Relaxed point defects in HfC (Fm-3m)

Each is one defect in a periodic cell, named by the atoms that it adds and removes. Nearby atoms may have rearranged, and its site needn't be the most stable one. Unless it was free, the lattice is the bulk crystal's, which may come from another functional.

V in place of one Hf atom (C27Hf26V), relaxed in r2SCAN:
54
Lattice="6.9609 0 -6.9609 -6.9609 -6.9609 0 0 6.9609 -6.9609" pbc="T T T"
C 0 0 -11.671
C 2.315 2.315 -11.607
C 4.646 4.646 -11.607
C 0 -2.32 -9.281
C -2.32 0 -9.281
Hf 0 0 -9.286
C 2.32 0 -9.281
C 0 2.32 -9.281
Hf 2.321 2.321 -9.282
C 4.646 2.315 -9.276
C 2.315 4.646 -9.276
Hf 4.64 4.64 -9.282
C 0 -4.71 -6.961
C -2.32 -2.32 -6.961
Hf 0 -2.325 -6.961
C 2.32 -2.32 -6.961
C -4.71 0 -6.961
Hf -2.325 0 -6.961
C 0 0 -6.961
Hf 2.325 0 -6.961
C 4.71 0 -6.961
C -2.32 2.32 -6.961
Hf 0 2.325 -6.961
C 2.32 2.32 -6.961
Hf 4.652 2.309 -6.961
C 0 4.71 -6.961
Hf 2.309 4.652 -6.961
Hf 0 -4.652 -4.652
Hf -4.652 0 -4.652
Hf 4.652 0 -4.652
Hf 0 4.652 -4.652
C -2.315 -4.646 -4.646
C -4.646 -2.315 -4.646
Hf -2.321 -2.321 -4.64
C 0 -2.32 -4.64
Hf 2.321 -2.321 -4.64
C -2.32 0 -4.64
Hf 0 0 -4.636
C 2.32 0 -4.64
Hf -2.321 2.321 -4.64
C 0 2.32 -4.64
Hf 2.321 2.321 -4.64
C -4.646 -4.646 -2.315
Hf -2.321 -4.64 -2.321
Hf -4.64 -2.321 -2.321
C -2.315 -2.315 -2.315
Hf 0 -2.309 -2.309
Hf -2.309 0 -2.309
C 0 0 -2.251
Hf 2.309 0 -2.309
Hf 0 2.309 -2.309
Hf -4.652 -4.652 0
Hf -2.309 -2.309 0
V 0 0 0
